Relaxed structures: Pnma SrSnO3(010) on F-43m ZnSe(100)

1 cell of SrSnO3(010) on 2 of ZnSe(100), with [100] along [001]; the film is strained by −1.3% and −1.3% in the plane and +1.1% along its normal. The learned potential PET-MAD placed the film on the substrate, for up to three pairs of terminations. DFT then relaxed up to 6 Å on each side of the interface, with the rest of the substrate held and the rest of the film rigid, and the same atoms of each slab alone.

The interface (30 O, 14 Se, 10 Sn, 10 Sr and 14 Zn atoms), relaxed in r2SCAN+rVV10:
78
Lattice="3.9914 3.9914 0 -3.9914 3.9914 0 0 0 51.84" pbc="T T F"
Zn 1.99 2.002 6.741
Se -0.246 1.996 6.864
Se 0.238 5.988 6.86
Zn -0.005 3.993 8.327
Zn 3.988 3.991 8.326
Se -2 4.002 9.756
Se 1.991 3.98 9.755
Zn -1.996 1.996 11.167
Zn 1.996 1.996 11.167
Se 0 1.996 12.579
Se 0 5.987 12.579
Zn 0 0 13.99
Zn 0 3.991 13.99
Se -1.996 3.991 15.401
Se 1.996 3.991 15.401
Zn -1.996 1.996 16.812
Zn 1.996 1.996 16.812
Se 0 1.996 18.223
Se 0 5.987 18.223
Zn 0.008 3.991 19.617
Zn 3.988 3.991 19.641
Se -1.976 3.979 21.029
Se 1.979 4.001 21.044
Zn -1.995 5.973 22.433
Zn -1.994 2.007 22.482
Se 0.02 1.75 23.862
Se -0.024 6.231 23.86
Zn 0.104 3.991 24.459
O 0.326 4.009 26.368
O -1.959 2.339 26.611
Sn 0.004 1.972 26.771
Sn 0.048 6.035 26.767
O -1.96 5.813 26.984
O 3.828 4.009 27.137
Sr -2.059 3.954 28.747
O -0.12 2.356 28.776
Sr 1.951 3.891 28.761
O 0.257 5.719 28.775
O 3.73 4.014 30.515
O -1.958 5.703 30.563
Sn 0.044 2.019 30.811
Sn 0.035 6.007 30.81
O -1.959 2.32 31.049
O 0.337 4.012 31.108
O 0.242 1.714 32.844
Sr -1.828 4.09 32.844
Sr 2.121 4.14 32.844
O -0.251 6.224 32.844
O -1.957 2.312 34.614
O 0.337 4.009 34.606
Sn 0.04 2.015 34.887
Sn 0.039 6.006 34.887
O 3.737 4.012 35.17
O -1.955 5.707 35.159
O -0.162 2.317 36.93
Sr -2.087 3.928 36.931
Sr 1.949 3.879 36.931
O 0.329 5.788 36.93
O 3.738 4.012 38.691
O -1.956 5.709 38.701
Sn 0.04 2.015 38.973
Sn 0.04 6.006 38.973
O -1.957 2.312 39.245
O 0.335 4.009 39.255
O 0.229 1.723 41.014
Sr -1.828 4.107 40.992
Sr 2.132 4.138 40.993
O -0.246 6.203 41.015
O -1.961 2.395 42.812
O 0.419 4.006 42.808
Sn 0.04 2.002 43.065
Sn 0.027 6.006 43.066
O 3.629 4.007 43.263
O -1.959 5.604 43.255
Sr -2.024 3.837 44.948
Sr 1.861 3.938 44.95
O -0.088 2.249 45.098
O 0.268 5.875 45.099

The strained slab of Pnma SrSnO3(010) alone (30 O, 10 Sn and 10 Sr atoms), relaxed in r2SCAN+rVV10:
50
Lattice="3.9914 3.9914 0 -3.9914 3.9914 0 0 0 32" pbc="T T F"
O -1.969 2.363 6.704
O 0.387 3.997 6.698
Sn -0.009 2.037 6.973
Sn 0.061 5.958 6.973
O 3.822 4.009 7.165
O -1.958 5.796 7.164
Sr -2.084 3.946 8.919
Sr 1.969 3.884 8.917
O -0.165 2.29 8.98
O 0.309 5.798 8.98
O 3.718 4.013 10.728
O -1.954 5.694 10.735
Sn 0.043 2.015 11.016
Sn 0.039 6.011 11.016
O -1.956 2.328 11.274
O 0.351 4.012 11.281
O 0.243 1.716 13.047
Sr -1.827 4.093 13.047
Sr 2.122 4.143 13.047
O -0.25 6.227 13.047
O -1.956 2.315 14.818
O 0.338 4.011 14.809
Sn 0.041 2.017 15.09
Sn 0.04 6.009 15.09
O 3.738 4.015 15.373
O -1.954 5.71 15.362
O -0.162 2.319 17.133
Sr -2.086 3.93 17.134
Sr 1.95 3.881 17.134
O 0.33 5.791 17.133
O 3.739 4.014 18.894
O -1.954 5.711 18.904
Sn 0.041 2.018 19.176
Sn 0.041 6.008 19.176
O -1.956 2.315 19.448
O 0.336 4.012 19.458
O 0.23 1.726 21.217
Sr -1.827 4.109 21.195
Sr 2.133 4.14 21.196
O -0.245 6.206 21.218
O -1.96 2.398 23.015
O 0.42 4.008 23.012
Sn 0.041 2.004 23.268
Sn 0.028 6.008 23.269
O 3.63 4.009 23.466
O -1.958 5.606 23.458
Sr -2.023 3.839 25.151
Sr 1.862 3.94 25.153
O -0.087 2.251 25.301
O 0.269 5.877 25.302

The interface (30 O, 14 Se, 10 Sn, 10 Sr and 14 Zn atoms), relaxed in r2SCAN+rVV10:
78
Lattice="3.9914 3.9914 0 -3.9914 3.9914 0 0 0 51.84" pbc="T T F"
Zn 1.99 2.002 6.644
Se -0.246 1.996 6.768
Se 0.238 5.988 6.763
Zn -0.005 3.993 8.231
Zn 3.988 3.991 8.23
Se -2 4.002 9.659
Se 1.991 3.98 9.659
Zn -1.996 1.996 11.071
Zn 1.996 1.996 11.071
Se 0 1.996 12.482
Se 0 5.987 12.482
Zn 0 0 13.893
Zn 0 3.991 13.893
Se -1.996 3.991 15.304
Se 1.996 3.991 15.304
Zn -1.996 1.996 16.715
Zn 1.996 1.996 16.715
Se 0 1.996 18.127
Se 0 5.987 18.127
Zn 0.017 3.993 19.53
Zn 3.976 3.991 19.538
Se -1.988 3.986 20.918
Se 1.992 3.999 20.964
Zn -1.954 5.955 22.333
Zn -1.962 2.029 22.362
Se 0.032 1.83 23.813
Se 0.004 6.175 23.781
Zn 0.272 4.006 24.623
O 0.571 4.151 26.531
Sr -1.466 1.893 26.678
O -2.962 3.837 26.66
Sr -1.479 5.852 26.67
O 0.309 1.988 28.415
O 2.679 3.611 28.391
Sn -3.291 3.968 28.623
Sn 0.694 3.959 28.654
O -1.278 4.346 28.912
O 1.054 5.943 28.884
Sr -1.199 2.094 30.686
O 0.91 3.669 30.694
O -3.569 4.157 30.673
Sr -1.156 6.058 30.698
O -1.288 4.261 32.447
O 1.006 5.958 32.439
Sn -3.283 3.964 32.72
Sn 0.709 3.964 32.72
O 0.414 1.97 33.003
O 2.705 3.665 32.992
Sr -1.374 1.837 34.764
O -2.994 3.746 34.763
O 0.506 4.266 34.763
Sr -1.418 5.877 34.764
O 0.415 1.97 36.525
O 2.705 3.667 36.534
Sn -3.283 3.964 36.806
Sn 0.709 3.964 36.806
O -1.288 4.261 37.078
O 1.004 5.958 37.088
Sr -1.202 2.098 38.85
O 0.911 3.663 38.849
O -3.573 4.182 38.849
Sr -1.159 6.04 38.849
O -1.288 4.261 40.62
O 1.006 5.958 40.611
Sn -3.285 3.964 40.883
Sn 0.71 3.961 40.883
O 0.395 1.966 41.171
O 2.703 3.647 41.16
O -3.01 3.75 42.916
O 0.505 4.245 42.917
Sr -1.357 1.835 42.981
Sr -1.418 5.889 42.979
O 0.486 1.964 44.73
O 2.702 3.737 44.73
Sn -3.263 3.913 44.93
Sn 0.661 3.983 44.932
O -1.302 4.326 45.196
O 1.073 5.943 45.204

The strained slab of Pnma SrSnO3(010) alone (30 O, 10 Sn and 10 Sr atoms), relaxed in r2SCAN+rVV10:
50
Lattice="3.9914 3.9914 0 -3.9914 3.9914 0 0 0 32" pbc="T T F"
O -3.043 3.84 6.695
O 0.59 4.203 6.696
Sr -1.454 1.907 6.848
Sr -1.345 5.791 6.849
O 0.314 1.97 8.537
O 2.708 3.566 8.541
Sn -3.289 3.969 8.727
Sn 0.716 3.955 8.727
O -1.284 4.343 8.979
O 1.09 5.959 8.982
Sr -1.186 2.099 10.8
O 0.903 3.684 10.782
O -3.555 4.162 10.783
Sr -1.154 6.058 10.801
O -1.282 4.266 12.549
O 1.013 5.962 12.54
Sn -3.277 3.968 12.822
Sn 0.715 3.968 12.822
O 0.42 1.974 13.105
O 2.712 3.669 13.093
Sr -1.367 1.841 14.865
O -2.987 3.75 14.864
O 0.513 4.27 14.864
Sr -1.412 5.881 14.866
O 0.422 1.974 16.626
O 2.711 3.671 16.636
Sn -3.276 3.968 16.908
Sn 0.715 3.969 16.908
O -1.282 4.266 17.179
O 1.011 5.963 17.189
Sr -1.195 2.102 18.951
O 0.918 3.668 18.95
O -3.567 4.186 18.951
Sr -1.153 6.044 18.951
O -1.282 4.266 20.721
O 1.013 5.962 20.713
Sn -3.278 3.968 20.984
Sn 0.717 3.965 20.985
O 0.402 1.971 21.272
O 2.71 3.652 21.261
O -3.003 3.755 23.017
O 0.512 4.249 23.019
Sr -1.351 1.84 23.083
Sr -1.411 5.894 23.08
O 0.493 1.969 24.831
O 2.709 3.742 24.832
Sn -3.256 3.918 25.032
Sn 0.667 3.987 25.033
O -1.295 4.33 25.297
O 1.079 5.947 25.305

The interface (30 O, 14 Se, 10 Sn, 10 Sr and 14 Zn atoms), relaxed in r2SCAN+rVV10:
78
Lattice="3.9914 3.9914 0 -3.9914 3.9914 0 0 0 53.76" pbc="T T F"
Se -0.01 1.993 6.877
Zn -0.003 0.492 8.603
Zn 0 3.499 8.6
Se -1.997 3.993 9.92
Se 1.991 3.994 9.923
Zn -1.974 5.989 11.35
Zn 1.976 5.99 11.352
Se 0 1.996 12.757
Se 0 5.987 12.757
Zn 0 0 14.168
Zn 0 3.991 14.168
Se -1.996 3.991 15.579
Se 1.996 3.991 15.579
Zn -1.996 1.996 16.99
Zn 1.996 1.996 16.99
Se 0 1.996 18.401
Se 0 5.987 18.401
Zn 0 0 19.813
Zn 0 3.991 19.813
Se -1.981 3.994 21.218
Se 1.98 3.971 21.223
Zn 1.96 5.966 22.621
Zn -1.938 5.979 22.666
Se 0.04 6.262 24.048
Se -0.018 1.804 24.109
Zn -0.289 4.053 24.583
Se -1.807 4.212 26.42
Zn -0.052 0.973 26.612
O 2.52 4.45 27.844
O 0.352 2.391 28.088
Sn 2.348 2.432 28.506
Sn -1.668 2.611 28.524
O 0.349 6.401 28.849
O -1.681 4.528 29.28
O -1.41 2.175 30.526
O 2.127 2.952 30.504
Sr 0.274 0.428 30.569
Sr 0.305 4.544 30.624
O -1.921 4.564 32.316
O 0.339 6.321 32.322
Sn -1.649 2.565 32.568
Sn 2.333 2.572 32.563
O 0.339 2.848 32.816
O 2.587 4.562 32.888
Sr 0.425 0.697 34.604
O -1.946 2.781 34.604
Sr 0.468 4.638 34.604
O -1.453 6.254 34.603
O 0.339 2.86 36.374
O 2.633 4.557 36.366
Sn -1.656 2.563 36.647
Sn 2.335 2.563 36.647
O -1.95 4.56 36.93
O 0.341 6.255 36.919
Sr 0.253 0.436 38.691
O -1.367 2.345 38.69
O 2.133 2.865 38.69
Sr 0.209 4.476 38.691
O -1.949 4.56 40.451
O 0.34 6.257 40.461
Sn -1.656 2.563 40.733
Sn 2.336 2.563 40.733
O 0.339 2.86 41.005
O 2.631 4.557 41.014
Sr 0.436 0.695 42.753
O -1.941 2.76 42.774
Sr 0.468 4.655 42.751
O -1.467 6.263 42.774
O 0.335 2.943 44.572
O 2.715 4.553 44.568
Sn 2.336 2.55 44.824
Sn -1.668 2.563 44.825
O -2.058 4.555 45.023
O 0.337 6.152 45.015
Sr 0.165 0.494 46.71
Sr 0.272 4.385 46.707
O -1.428 2.431 46.859
O 2.207 2.797 46.858
